Relaxed structures: amorphous SiO2/HfO2 with an oxide layer of 50% C and 50% Cs

Each slab has the added oxide between SiO2 below and HfO2 above. Learned potentials melted, quenched and relaxed it. DFT then relaxed only its middle, for up to 12 steps.

A slab (C4Cs4Hf24O106Si24), relaxed in r2SCAN:
162
Lattice="10.5 0 0 0 10.5 0 0 0 30" pbc="T T F"
O 4.412 6.795 5.087
O 7.144 5.593 5.189
O 6.762 8.245 5.227
O 9.366 8.758 5.236
O 7.743 0.365 5.421
O 1.712 7.989 5.418
O 1.966 5.513 5.623
Si 6.051 6.814 5.602
O 9.973 4.476 5.67
Si 2.872 6.86 5.808
Si 7.913 9.271 5.816
O 7.751 3.126 5.966
Si 8.308 4.665 5.992
O 5.55 1.588 6.097
Si 0.274 8.526 6.055
Si 7.18 1.645 6.296
Si 0.908 4.649 6.529
O 0.64 10.018 6.546
O 3.124 0.401 6.648
O 1.903 3.441 7.052
Si 4.538 0.977 7.215
O 5.881 6.712 7.214
O 10.245 7.582 7.255
O 8.402 5.485 7.389
O 3.268 7.054 7.386
Si 1.796 0.036 7.518
O 7.734 9.245 7.465
O 4.245 4.676 7.59
O 7.498 1.3 7.874
O 0.429 5.288 7.962
Si 4.544 6.226 7.972
Si 9.655 6.299 8.04
Si 3.195 3.532 8.064
O 5.365 10.351 8.065
O 4.045 2.17 8.173
O 1.057 1.199 8.412
Si 6.973 10.341 8.423
O 2.264 9.379 8.563
O 2.449 3.369 9.512
O 9.019 6.578 9.516
O 4.565 6.413 9.564
Si 1.71 1.919 9.739
O 8.613 3.585 9.735
Si 2.818 9.684 10.044
O 7.416 10.242 9.969
O 2.734 0.788 10.348
C 7.905 3.01 10.446
O 4.368 9.311 10.382
O 0.567 2.131 10.824
Si 8.072 6.519 10.848
O 6.637 5.675 10.862
O 1.872 8.782 10.983
O 7.179 2.435 11.149
Si 5.027 6.088 11.091
O 1.003 5.409 11.213
O 7.789 8.05 11.226
Si 7.665 9.62 11.465
O 3.85 5.165 11.786
Si 4.859 8.98 11.895
O 5.172 7.415 12.006
O 8.956 5.952 12.073
Si 10.316 5.165 12.341
O 6.217 9.824 12.259
O 8.945 10.193 12.301
Si 0.696 2.628 12.364
Si 2.201 5.319 12.387
O 9.886 3.59 12.534
O 2.058 3.515 12.642
Si 2.142 8.51 12.559
O 2.492 6.97 12.843
O 3.585 9.313 12.876
Cs 4.62 2.055 13.019
O 0.465 1.279 13.246
O 0.814 9.144 13.26
Si 10.193 10.344 13.42
O 0.787 5.461 13.605
O 6.842 5.224 14.906
O 9.6 10.246 14.907
O 5.611 3.371 15.397
C 5.909 4.665 15.487
O 2.524 10.367 15.47
Cs 0.711 7.411 15.803
Cs 4.973 8.186 15.754
O 3.411 1.876 15.858
Cs 9.316 3.802 15.873
C 2.455 0.958 16.032
O 5.058 5.283 16.292
O 1.465 1.305 16.823
O 2.403 4.739 16.808
Hf 3.998 3.545 16.873
Hf 9.102 10.385 16.852
O 7.871 1.341 17.021
O 7.916 8.905 17.136
O 2.589 7.961 17.871
O 5.363 2.964 18.394
O 0.313 6.225 18.416
O 10.425 10.423 18.412
O 2.891 2.961 18.607
O 5.817 7.025 18.589
O 5.5 10.195 18.621
Hf 6.785 1.471 18.737
O 0.347 3.157 18.688
Hf 1.662 4.796 18.652
C 2.812 8.673 18.828
Hf 1.531 1.404 18.943
Hf 6.938 8.636 18.927
O 2.679 9.996 18.86
O 7.894 10.438 19.583
O 8.054 2.551 19.654
O 3.397 5.178 19.681
O 8.635 8.096 19.851
O 3.37 8.262 19.956
Hf 4.359 3.2 20.186
O 8.667 5.148 20.178
Hf 4.818 6.542 20.189
Hf 9.966 6.615 20.173
Hf 9.594 3.45 20.297
Hf 9.712 9.932 20.262
Hf 4.343 10.286 20.291
O 3.105 1.414 20.419
O 0.313 1.298 20.628
O 5.644 1.459 20.644
O 0.74 4.908 20.709
O 0.514 8.431 20.727
O 5.78 8.497 20.749
O 5.657 4.804 20.755
O 9.844 3.161 22.349
O 9.842 6.659 22.349
O 9.842 10.16 22.349
O 4.59 3.162 22.373
O 4.589 6.661 22.372
O 4.589 10.161 22.373
O 1.872 3.154 22.558
O 7.117 3.163 22.556
O 1.87 6.656 22.555
O 7.116 6.661 22.557
O 1.871 10.156 22.558
O 7.114 10.162 22.559
Hf 0.757 1.405 22.837
Hf 0.757 4.905 22.834
Hf 0.756 8.406 22.834
Hf 6.001 1.412 22.854
Hf 6.001 4.911 22.855
Hf 6.001 8.41 22.854
Hf 8.594 3.16 23.936
Hf 8.594 6.659 23.936
Hf 8.593 10.16 23.936
Hf 3.337 3.155 23.956
Hf 3.336 6.655 23.954
Hf 3.337 10.155 23.956
O 4.632 1.409 24.328
O 9.884 1.41 24.304
O 4.632 4.909 24.33
O 9.887 4.907 24.305
O 4.632 8.407 24.329
O 9.886 8.411 24.303
O 2.188 1.405 24.377
O 7.446 1.413 24.371
O 2.189 4.905 24.372
O 7.447 4.912 24.372
O 2.189 8.405 24.372
O 7.447 8.41 24.371

A slab (C4Cs4Hf24O106Si24), relaxed in r2SCAN:
162
Lattice="10.5 0 0 0 10.5 0 0 0 30" pbc="T T F"
O 4.008 6.889 5.048
O 0.987 2.714 5.186
O 1.86 5.415 5.174
O 1.375 8.033 5.231
O 0.278 0.039 5.378
O 5.607 4.732 5.418
O 6.736 7.254 5.432
Si 2.464 6.873 5.644
O 9.162 8.438 5.585
Si 5.41 6.345 5.742
O 5.872 1.86 5.769
Si 0.933 4.253 5.807
O 9.908 4.815 5.913
Si 0.179 8.973 5.885
Si 1.073 1.298 6.037
O 6.916 9.828 6.031
Si 6.163 3.413 6.235
Si 7.649 8.38 6.223
O 2.594 0.757 6.258
O 7.766 3.491 6.254
Si 6.219 0.589 6.766
Si 8.824 4.387 7.053
O 1.383 4.031 7.337
O 5.21 6.527 7.34
O 2.664 7.051 7.264
O 4.829 0.07 7.462
O 0.377 8.959 7.483
O 0.527 1.597 7.567
Si 3.307 0.58 7.713
O 5.564 3.476 7.736
O 8.032 5.595 7.733
O 7.77 8.082 7.833
O 7.292 1.156 7.878
Si 3.836 6.4 8.191
O 3.392 2.081 8.336
Si 0.557 3.048 8.315
O 9.531 3.603 8.293
O 3.46 4.846 8.314
Si 4.21 3.451 8.599
O 2.446 10.055 8.676
Si 7.928 6.795 8.815
Si 1.136 9.13 8.869
Si 7.361 1.065 9.516
O 4.123 7.134 9.596
O 1.283 7.648 9.565
O 9.264 6.867 9.728
O 1.244 3.199 9.758
O 6.693 6.559 9.839
O 0.181 9.945 9.896
O 6.632 10.142 9.975
O 8.852 1.38 10.141
O 4.416 3.498 10.166
O 6.465 2.135 10.348
Si 0.152 6.987 10.553
Si 5.335 6.897 10.67
O 4.002 10.178 10.949
O 0.605 5.504 11.065
Si 1.122 3.947 11.203
Si 5.616 9.876 11.24
O 5.611 8.272 11.509
Si 0.352 9.699 11.484
Si 4.258 4.108 11.622
O 4.85 5.645 11.599
Si 9.341 1.781 11.676
O 1.98 9.762 11.736
C 3.03 0.063 11.809
O 10.477 8.122 11.757
O 10.452 2.989 11.877
O 2.616 4.021 11.922
Si 6.409 2.05 11.988
O 10.02 0.374 12.237
O 6.028 0.486 12.358
O 7.977 2.244 12.463
O 5.313 3.162 12.491
O 3.107 1.02 12.571
O 6.676 6.407 14.089
C 5.59 6.032 14.308
O 4.579 5.459 14.434
O 4.689 8.353 14.971
Cs 3.344 1.027 15.861
O 7.581 1.284 16.003
Cs 8.42 4.498 16.03
Cs 8.277 8.771 16.07
Cs 2.462 6.255 16.232
C 5.067 8.344 16.172
O 10.235 6.619 16.849
O 5.345 7.206 16.755
O 5.226 9.49 16.787
C 6.899 1.594 16.975
O 6.108 2.64 16.985
O 6.93 0.888 18.107
O 1.491 1.367 18.592
O 1.365 4.735 18.565
O 4.089 4.902 18.587
O 6.611 4.972 18.567
O 1.38 8.5 18.564
O 4.338 1.372 18.679
O 9.495 1.383 18.701
O 9.367 4.698 18.728
Hf 0.055 6.646 18.716
O 6.665 8.332 18.699
O 9.389 8.531 18.744
O 4.109 8.335 18.808
Hf 5.343 3.296 18.873
Hf 5.401 9.977 18.924
Hf 5.444 6.668 18.97
Hf 0.241 3.096 19.144
Hf 0.26 10.138 19.113
O 6.902 2.984 20.11
Hf 8.096 1.319 20.169
Hf 2.878 1.363 20.173
Hf 2.728 4.9 20.159
Hf 7.997 4.881 20.163
Hf 2.698 8.337 20.2
Hf 8.025 8.354 20.21
O 1.619 6.606 20.276
O 6.879 10.199 20.349
O 1.659 3.091 20.53
O 6.85 6.604 20.465
O 9.347 6.602 20.546
O 1.649 10.15 20.528
O 4.175 3.145 20.591
O 4.146 6.553 20.635
O 4.167 10.138 20.619
O 9.399 3.073 20.692
O 9.429 10.156 20.685
O 3.005 1.357 22.316
O 8.255 1.36 22.305
O 3.004 4.856 22.316
O 8.258 4.862 22.302
O 3.001 8.364 22.317
O 8.255 8.371 22.302
O 0.286 1.361 22.508
O 5.533 1.358 22.51
O 0.287 4.858 22.504
O 5.533 4.861 22.503
O 0.284 8.363 22.509
O 5.53 8.361 22.503
Hf 4.419 3.109 22.797
Hf 9.672 3.109 22.787
Hf 4.418 6.61 22.797
Hf 9.674 6.61 22.785
Hf 4.416 10.11 22.799
Hf 9.67 10.113 22.79
Hf 1.756 1.358 23.902
Hf 7.01 1.359 23.893
Hf 1.755 4.856 23.9
Hf 7.009 4.861 23.887
Hf 1.754 8.36 23.903
Hf 7.008 8.361 23.889
O 0.608 3.11 24.323
O 3.053 3.105 24.273
O 5.863 3.113 24.318
O 8.303 3.111 24.258
O 0.611 6.607 24.318
O 3.053 6.608 24.273
O 5.864 6.612 24.316
O 8.306 6.613 24.255
O 0.608 10.111 24.323
O 3.052 10.109 24.278
O 5.862 10.108 24.322
O 8.304 10.113 24.265

A slab (C4Cs4Hf24O106Si24), relaxed in r2SCAN:
162
Lattice="10.5 0 0 0 10.5 0 0 0 31" pbc="T T F"
O 7.545 0.778 5.499
O 10.329 0.141 5.615
O 1.851 8.677 5.727
O 4.796 1.503 5.843
O 2.401 5.958 5.945
O 2.276 0.732 5.993
O 6.737 3.185 6.011
Si 8.825 0.057 6.228
O 4.416 7.71 6.228
O 8.548 8.969 6.222
Si 6.364 1.635 6.256
Si 1.202 10.078 6.32
O 6.147 5.694 6.423
Si 2.773 7.508 6.38
O 2.776 3.269 6.503
Si 3.366 1.736 6.61
Si 2.027 4.667 6.913
O 0.393 4.509 6.959
Si 6.69 4.343 7.123
O 9.346 6.672 7.164
Si 5.548 6.995 7.184
Si 8.456 7.984 7.488
O 8.212 4.478 7.666
O 6.854 7.806 7.696
O 8.913 0.657 7.76
O 6.475 1.238 7.838
Si 9.656 5.201 7.775
O 0.888 9.844 7.911
O 2.497 7.604 7.98
O 3.584 1.217 8.125
O 5.593 3.934 8.266
O 2.55 5.073 8.401
O 4.798 6.534 8.545
Si 7.773 1.135 8.822
O 9.142 8.653 8.793
Si 3.217 6.475 8.891
Si 0.05 9.358 9.213
O 10.115 5.268 9.322
Si 3.859 1.679 9.689
O 8.198 2.422 9.713
Si 5.835 4.038 9.913
O 2.541 2.591 10.045
O 7.682 0.012 10.053
O 10.279 0.132 10.15
O 5.217 2.515 10.091
O 7.331 4.811 10.124
O 0.607 8.184 10.172
O 2.876 6.776 10.419
Si 8.921 5.129 10.508
O 3.982 0.407 10.683
O 5.004 4.879 11.039
Si 8.976 10.376 11.092
Si 8.396 2.545 11.35
O 1.486 4.741 11.332
O 9.101 6.533 11.282
Si 2.027 3.213 11.447
Si 10.212 7.711 11.45
O 9.264 3.888 11.521
Si 2.145 6.18 11.725
O 9.265 8.985 11.892
O 8.895 1.182 12.038
O 6.912 2.733 12.049
O 1.005 2.253 12.216
Si 4.262 0.134 12.281
O 3.356 3.343 12.395
O 0.941 7.106 12.368
Si 4.342 4.65 12.526
O 4.804 9.275 12.743
O 3.349 5.936 12.787
O 5.285 1.496 12.94
O 2.971 0.742 13.09
C 6.483 2.029 13.111
Si 1.475 1.357 13.54
O 5.157 4.219 13.816
O 0.445 0.297 13.994
O 7.101 1.977 14.143
O 2.024 2.473 14.643
Hf 4.02 2.463 14.638
Cs 2.472 8.712 14.748
Cs 5.645 6.815 15.256
O 4.236 0.755 15.626
O 2.673 5.751 15.696
Cs 10.484 4.238 15.752
Cs 8.789 0.096 15.876
O 4.473 3.137 16.454
C 2.828 5.67 16.91
O 1.186 9.958 16.988
O 7.85 8.05 17.071
Hf 4.44 1.446 17.431
O 3.604 6.46 17.625
O 6.194 0.559 17.749
O 2.196 4.806 17.65
C 1.579 0.056 18.001
O 2.501 0.977 18.039
C 7.431 7.688 18.181
O 6.959 6.509 18.428
O 7.453 8.58 19.226
O 1.031 10.275 19.189
Hf 3.082 5.542 19.453
O 4.503 9.252 19.48
O 7.8 3.83 19.573
O 4.463 4.066 19.589
Hf 6.131 10.429 19.591
O 4.802 1.434 19.822
O 1.133 4.868 19.99
Hf 6.398 5.227 20.003
O 4.734 6.491 20.286
O 9.758 7.19 20.577
O 7.442 1.02 20.673
O 2.338 7.066 20.698
O 10.142 1.781 20.902
Hf 0.968 0.063 21.103
O 2.342 1.71 21.115
Hf 8.191 2.716 21.105
Hf 4.302 2.774 21.139
Hf 4.194 8.261 21.069
Hf 1.005 3.216 21.18
O 7.262 6.427 21.228
Hf 8.103 8.167 21.198
Hf 0.66 6.295 21.393
O 6.178 3.762 21.634
O 6.174 9.152 21.589
O 2.812 4.205 21.727
O 2.62 9.509 21.726
O 9.77 9.552 21.716
O 9.854 4.346 21.768
O 0.978 2.844 23.328
O 4.479 2.844 23.326
O 7.981 2.846 23.324
O 0.971 8.096 23.321
O 4.48 8.094 23.321
O 7.99 8.096 23.321
O 0.978 0.123 23.515
O 4.479 0.119 23.517
O 7.981 0.123 23.512
O 0.976 5.37 23.517
O 4.477 5.369 23.518
O 7.978 5.372 23.513
Hf 2.725 4.255 23.811
Hf 6.229 4.256 23.808
Hf 9.726 4.253 23.809
Hf 2.726 9.509 23.804
Hf 6.231 9.507 23.803
Hf 9.729 9.504 23.806
Hf 0.978 1.589 24.91
Hf 4.479 1.591 24.908
Hf 7.981 1.589 24.906
Hf 0.975 6.843 24.905
Hf 4.478 6.842 24.904
Hf 7.98 6.842 24.904
O 2.728 0.443 25.332
O 6.23 0.442 25.331
O 9.729 0.439 25.333
O 2.728 2.884 25.284
O 6.23 2.884 25.279
O 9.724 2.882 25.282
O 2.727 5.695 25.333
O 6.229 5.694 25.331
O 9.726 5.69 25.333
O 2.724 8.135 25.272
O 6.231 8.134 25.273
O 9.729 8.133 25.284

A slab (C4Cs4Hf24O106Si24), relaxed in r2SCAN:
162
Lattice="10.5 0 0 0 10.5 0 0 0 30" pbc="T T F"
O 6.318 6.711 5.05
O 3.939 5.173 5.072
O 8.316 8.392 5.228
O 1.421 1.264 5.303
O 9.181 1.003 5.37
O 1.202 4.577 5.368
O 3.978 0.631 5.504
O 5.67 9.144 5.536
O 0.269 9.429 5.504
O 8.992 4.563 5.566
O 10.44 6.802 5.576
O 6.534 1.057 5.729
Si 5.37 5.598 5.741
Si 6.825 8.054 5.811
Si 0.126 0.5 5.887
O 6.305 4.277 5.898
Si 9.786 8.22 5.934
Si 2.709 4.539 5.96
Si 10.389 5.257 6.049
Si 5.329 0.082 6.179
Si 2.78 1.459 6.173
O 3.137 3.019 6.258
Si 7.97 1.132 6.451
Si 7.769 4.099 6.556
O 8.038 2.604 7.086
O 4.993 6.322 7.142
O 2.613 5.385 7.345
O 7.034 8.044 7.44
O 0.086 0.824 7.499
O 9.595 8.329 7.55
O 8.042 10.459 7.563
O 2.591 0.856 7.674
O 10.423 5.112 7.683
O 5.168 0.045 7.802
O 7.86 4.992 7.906
Si 8.206 8.943 8.129
Si 3.793 6.082 8.185
Si 1.27 0.757 8.601
Si 9.235 4.966 8.775
O 3.307 7.445 8.902
O 4.387 5.068 9.286
Si 5.12 0.276 9.398
O 1.135 9.858 9.397
O 1.311 1.929 9.713
O 9.395 3.621 9.672
O 8.168 8.876 9.719
O 9.121 6.175 9.848
O 6.63 0.59 9.912
O 4.318 1.621 9.898
O 4.539 9.421 10.128
Si 3.674 8.052 10.374
Si 5.077 5.374 10.716
O 6.67 5.61 10.654
Si 1.103 9.491 10.984
Si 8.154 5.99 11.155
O 4.432 6.83 11.178
O 2.324 8.442 11.199
Si 1.447 1.91 11.347
Si 9.268 3.312 11.27
Si 8.548 8.86 11.292
Si 7.056 0.975 11.434
Si 4.442 2.384 11.365
O 10.164 8.913 11.434
O 8.176 2.14 11.48
O 4.86 3.958 11.478
O 1.279 0.367 11.821
O 2.9 2.372 11.894
O 0.215 2.846 11.861
O 8.124 7.415 11.927
O 8.771 4.712 11.981
O 7.757 10.1 12.01
O 5.654 1.526 12.113
O 1.401 8.799 14.185
C 0.278 8.795 14.486
O 9.64 8.788 14.72
Cs 9.133 5.367 15.65
O 4.362 4.584 15.909
Cs 4.051 8.201 15.901
O 3.049 2.823 15.978
O 8.253 1.908 16.503
C 3.712 3.633 16.534
O 6.797 6.46 16.697
Cs 0.83 1.287 17.059
O 1.144 8.811 17.178
C 8.028 2.868 17.266
O 6.911 3.509 17.319
Hf 5.646 5.184 17.459
Cs 7.697 9.418 17.459
O 3.905 3.595 17.838
O 10.254 7.177 17.828
O 9.001 3.346 18.033
O 4.325 6.596 18.071
C 0.55 8.195 18.071
O 0.588 8.488 19.355
O 2.994 1.409 19.639
O 5.552 4.905 19.612
O 0.249 1.813 19.73
O 0.543 4.975 19.673
O 5.601 8.787 19.705
O 5.516 1.536 19.752
O 3.119 8.686 19.844
O 7.53 0.025 19.913
Hf 4.333 3.062 19.861
Hf 9.805 6.718 19.885
Hf 4.5 7.118 19.942
Hf 9.668 3.433 19.988
O 8.377 7.919 20.141
O 8.46 5.297 20.194
Hf 4.28 10.366 20.213
O 8.047 3.083 21.098
O 2.808 3.428 21.127
O 2.989 6.482 21.127
Hf 1.553 1.54 21.196
Hf 7.167 8.975 21.239
Hf 7.077 1.335 21.309
Hf 6.78 4.887 21.262
Hf 1.637 8.78 21.291
Hf 1.683 5.05 21.362
O 5.877 6.774 21.561
O 0.35 6.911 21.633
O 5.498 3.337 21.687
O 0.415 10.289 21.655
O 2.871 10.391 21.664
O 0.294 3.376 21.778
O 5.5 10.373 21.796
O 8.12 10.376 22.237
O 1.458 1.581 23.395
O 6.708 1.582 23.397
O 1.459 5.09 23.392
O 6.709 5.087 23.396
O 1.46 8.588 23.394
O 6.709 8.588 23.396
O 4.181 1.591 23.59
O 9.431 1.592 23.59
O 4.181 5.09 23.591
O 9.43 5.091 23.589
O 4.181 8.59 23.589
O 9.432 8.589 23.59
Hf 0.044 3.342 23.879
Hf 5.295 3.341 23.883
Hf 0.047 6.841 23.877
Hf 5.296 6.842 23.88
Hf 0.047 10.341 23.878
Hf 5.297 10.34 23.879
Hf 2.711 1.588 24.979
Hf 7.961 1.588 24.981
Hf 2.71 5.09 24.979
Hf 7.961 5.09 24.981
Hf 2.71 8.589 24.979
Hf 7.962 8.589 24.98
O 1.418 3.342 25.348
O 3.858 3.34 25.407
O 6.668 3.34 25.354
O 9.109 3.341 25.406
O 1.417 6.842 25.351
O 3.858 6.84 25.404
O 6.668 6.844 25.352
O 9.11 6.838 25.405
O 1.417 10.34 25.351
O 3.858 10.34 25.403
O 6.668 10.341 25.352
O 9.109 10.339 25.403

A slab (C4Cs4Hf24O106Si24), relaxed in r2SCAN:
162
Lattice="10.5 0 0 0 10.5 0 0 0 31" pbc="T T F"
O 1.486 5.811 5.469
O 2.027 2.975 5.725
O 1.448 0.438 5.763
O 0.643 8.482 5.826
O 9.312 0.175 6.144
O 3.98 1.221 6.141
O 10.128 4.132 6.222
Si 1.259 4.335 6.183
O 6.756 0.891 6.306
Si 1.515 7.2 6.378
O 5.111 9.277 6.387
Si 0.287 9.986 6.385
Si 2.407 1.551 6.459
O 3.102 7.544 6.592
Si 5.26 0.381 6.711
Si 8.188 0.898 7.118
Si 4.492 8.036 7.27
O 8.543 2.497 7.445
O 7.865 5.227 7.399
Si 9.067 4.085 7.478
O 5.612 6.841 7.466
O 1.867 4.511 7.686
O 0.76 6.857 7.785
O 0.387 9.993 8.008
O 2.063 1.444 8.089
O 5.217 0.581 8.312
Si 6.961 6.324 8.264
O 8.077 10.421 8.463
Si 0.943 5.465 8.606
O 10.018 4.666 8.729
O 7.754 7.709 8.697
O 4.125 8.691 8.727
Si 0.948 0.635 9.01
O 10.347 1.782 9.359
Si 7.721 9.149 9.44
Si 4.861 9.972 9.42
O 6.65 5.452 9.633
O 6.236 9.392 10.036
O 1.564 5.806 10.056
O 8.194 3.267 10.252
O 1.538 10.48 10.322
Si 9.416 2.239 10.608
O 4.098 0.134 10.652
O 8.647 8.931 10.748
Si 7.192 4.448 10.814
Si 2.694 0.495 11.335
O 8.909 0.868 11.252
O 2.556 2.078 11.579
O 5.945 3.765 11.573
O 10.343 2.933 11.731
Si 1.483 5.969 11.671
O 7.957 5.414 11.903
Si 9.017 9.925 11.982
O 10.451 5.874 12.117
O 1.94 7.471 12.172
O 2.426 4.77 12.279
O 10.451 9.358 12.5
O 2.49 10.059 12.629
Si 2.648 3.204 12.77
Cs 5.172 6.932 12.892
Si 9.162 5.463 12.972
Si 1.427 8.854 12.952
Si 5.789 3.345 13.193
O 7.964 10.071 13.204
O 6.707 1.975 13.386
Si 10.276 2.831 13.362
O 4.135 2.993 13.367
O 1.37 2.863 13.775
O 9.421 4.125 13.803
O 9.424 1.579 13.906
Si 7.827 0.991 14.118
O 6.143 4.53 14.141
O 8.907 6.641 14.151
O 4.753 9.817 14.389
O 1.507 8.697 14.54
C 4.021 0.047 14.917
O 0.418 6.073 15.027
C 9.872 6.786 15.068
O 3.315 0.783 15.468
O 7.538 0.677 15.618
O 3.521 7.194 15.597
O 9.774 7.702 15.939
Hf 1.538 7.623 16.198
Cs 6.818 8.374 16.25
C 3.795 6.357 16.572
Cs 0.12 0.832 16.685
Cs 5.6 3.035 16.695
O 9.313 3.45 16.845
O 4.894 5.926 16.846
O 2.662 6.058 17.263
O 1.765 8.868 17.62
C 9.24 4.04 17.909
O 8.929 5.279 18.077
O 9.438 3.337 19.072
O 4.178 4.15 19.248
O 3.693 0.164 19.272
O 6.515 0.47 19.257
O 3.977 7.485 19.284
O 6.631 7.579 19.325
O 9.056 0.453 19.398
O 6.932 3.988 19.446
O 9.076 7.719 19.396
Hf 2.894 5.632 19.461
Hf 2.642 9.023 19.494
O 1.246 4.633 19.742
Hf 7.787 5.93 19.718
Hf 7.687 2.104 19.751
Hf 7.678 9.323 19.843
O 1.542 7.162 20.035
O 0.952 9.495 20.558
Hf 4.893 0.54 20.82
O 1.011 2.082 20.846
Hf 0.014 3.749 20.876
Hf 5.209 3.917 20.896
Hf 5.179 7.51 20.922
Hf 10.374 7.651 20.87
Hf 10.338 0.559 20.964
O 6.304 2.149 21.134
O 9.263 5.726 21.179
O 6.344 5.784 21.152
O 6.253 9.286 21.205
O 3.767 5.736 21.34
O 3.879 2.247 21.41
O 8.948 2.256 21.362
O 3.72 9.147 21.377
O 8.999 9.279 21.427
O 4.934 0.481 23.029
O 10.181 0.491 23.017
O 4.938 3.984 23.027
O 10.183 3.988 23.021
O 4.939 7.476 23.032
O 10.186 7.485 23.022
O 2.408 0.476 23.213
O 7.654 0.491 23.221
O 2.408 3.976 23.215
O 7.656 3.993 23.226
O 2.412 7.475 23.22
O 7.656 7.488 23.224
Hf 3.524 2.228 23.506
Hf 8.77 2.24 23.506
Hf 3.526 5.724 23.51
Hf 8.771 5.74 23.51
Hf 3.524 9.227 23.511
Hf 8.769 9.24 23.504
Hf 0.934 0.479 24.601
Hf 6.186 0.486 24.615
Hf 0.935 3.976 24.604
Hf 6.185 3.986 24.617
Hf 0.936 7.477 24.605
Hf 6.187 7.484 24.619
O 2.083 2.225 25.028
O 4.891 2.236 24.984
O 7.334 2.237 25.037
O 10.142 2.236 24.977
O 2.081 5.723 25.029
O 4.888 5.728 24.992
O 7.333 5.74 25.043
O 10.14 5.734 24.983
O 2.079 9.226 25.029
O 4.888 9.233 24.99
O 7.331 9.237 25.034
O 10.138 9.24 24.975

A slab (C4Cs4Hf24O106Si24), relaxed in r2SCAN:
162
Lattice="10.5 0 0 0 10.5 0 0 0 31" pbc="T T F"
O 0.8 4.905 5.508
O 2.121 7.28 5.492
O 3.674 9.359 5.797
O 4.831 1.484 5.902
O 0.813 2.128 5.854
O 10.127 7.461 5.863
O 3.021 3.514 5.969
Si 0.868 6.426 6.076
O 6.137 9.443 6.133
Si 1.425 3.586 6.257
O 0.05 10.174 6.266
Si 4.831 10.38 6.376
Si 3.241 7.932 6.464
O 5.405 4.219 6.642
O 4.287 6.705 6.649
Si 4.372 2.923 6.657
Si 9.913 8.779 6.817
O 6.742 6.724 6.885
Si 0.687 0.964 7.003
O 8.355 8.876 7.047
Si 6.857 8.357 7.129
Si 5.452 5.758 7.255
O 2.126 0.716 7.746
O 1.055 6.288 7.695
O 1.073 3.748 7.832
O 2.691 8.242 7.982
O 4.603 10.493 7.968
O 10.264 1.556 8.227
O 4.023 2.496 8.201
O 0.096 8.623 8.279
Si 3.498 0.993 8.598
Si 1.317 7.613 8.585
O 6.269 8.581 8.615
O 7.574 2.205 8.751
O 5.309 5.519 8.862
Si 0.381 2.865 8.986
O 9.647 3.779 9.556
O 8.182 10.037 9.778
Si 7.542 1.037 9.904
Si 8.178 3.247 9.892
Si 6.649 9.397 9.942
O 1.466 7.233 10.131
O 6.039 0.44 10.156
O 3.316 0.891 10.182
O 1.223 2.425 10.249
O 8.768 7.087 10.188
O 7.193 4.425 10.262
Si 5.702 5.059 10.358
O 4.556 4.092 10.94
O 8.165 2.042 11.048
O 3.9 7.683 11.104
Si 2.225 1.577 11.178
C 8.947 6.63 11.237
O 6.33 8.673 11.319
Si 2.433 7.082 11.423
O 5.971 6.191 11.477
O 1.541 0.28 11.87
O 2.521 5.523 11.898
Si 5.288 7.589 11.995
O 2.826 2.681 12.185
Si 3.536 4.196 12.243
O 9.135 6.171 12.289
O 1.775 8.095 12.539
Si 1.282 9.594 12.953
O 10.198 9.475 13.316
Cs 5.571 0.51 13.382
O 5.159 7.772 13.543
O 4.191 4.4 13.641
O 0.656 4.034 13.821
O 8.927 3.404 13.878
C 10.054 3.683 13.871
O 2.129 10.083 14.29
Cs 6.684 5.374 14.406
O 0.049 1.237 14.523
Si 9.584 10.334 14.613
O 8.05 10.335 14.832
Cs 2.496 6.366 15.043
Si 1.209 0.425 15.376
O 0.085 9.832 15.916
O 2.158 1.277 16.334
O 10.387 4.045 16.684
Cs 7.12 9.056 17.286
O 5.065 3.747 17.366
C 0.7 4.382 17.526
O 1.867 3.63 17.689
Si 2.006 1.974 17.813
C 4.519 4.652 17.818
O 3.957 5.623 18.165
O 0.65 5.446 18.257
O 0.703 1.379 18.514
O 3.344 1.651 18.65
O 5.789 1.939 20.134
O 5.699 7.209 20.09
O 9.109 7.163 20.055
O 2.228 7.264 20.072
O 5.718 9.948 20.052
O 9.041 9.912 20.115
O 9.008 1.913 20.164
O 5.69 4.728 20.155
O 9.104 4.703 20.183
O 2.154 10.206 20.25
Hf 0.2 0.652 20.277
Hf 4.051 0.717 20.281
O 2.254 4.743 20.256
Hf 0.426 5.982 20.297
Hf 3.908 6.08 20.527
Hf 7.395 0.799 20.646
Hf 7.424 6.015 20.561
O 0.598 2.242 21.488
O 3.752 2.255 21.563
Hf 5.655 3.361 21.619
Hf 9.179 3.352 21.618
Hf 9.186 8.543 21.639
Hf 5.662 8.613 21.646
Hf 2.149 8.674 21.611
Hf 2.16 3.486 21.741
O 0.433 7.47 21.78
O 3.917 7.505 21.941
O 7.4 2.238 22.047
O 7.416 7.455 21.967
O 7.401 4.733 22.126
O 0.388 4.758 22.08
O 3.971 4.766 22.149
O 0.336 9.976 22.09
O 3.997 10.018 22.071
O 7.374 9.977 22.153
O 2.163 3.592 23.778
O 5.661 3.594 23.78
O 9.162 3.588 23.782
O 2.163 8.84 23.794
O 5.661 8.841 23.794
O 9.162 8.838 23.792
O 2.163 0.866 23.981
O 5.666 0.867 23.983
O 9.163 0.861 23.986
O 2.162 6.118 23.979
O 5.668 6.118 23.983
O 9.165 6.116 23.979
Hf 0.413 5.004 24.264
Hf 3.914 5.006 24.264
Hf 7.415 5.004 24.267
Hf 0.414 10.252 24.277
Hf 3.913 10.254 24.277
Hf 7.412 10.252 24.279
Hf 2.164 2.343 25.363
Hf 5.664 2.342 25.364
Hf 9.164 2.338 25.366
Hf 2.164 7.585 25.373
Hf 5.665 7.587 25.375
Hf 9.165 7.584 25.373
O 0.416 3.633 25.734
O 3.91 3.634 25.735
O 7.409 3.631 25.736
O 0.414 8.88 25.749
O 3.912 8.88 25.749
O 0.414 1.194 25.796
O 3.914 1.195 25.794
O 7.414 1.193 25.799
O 0.413 6.438 25.794
O 3.913 6.439 25.793
O 7.419 6.438 25.797
O 7.409 8.878 25.75
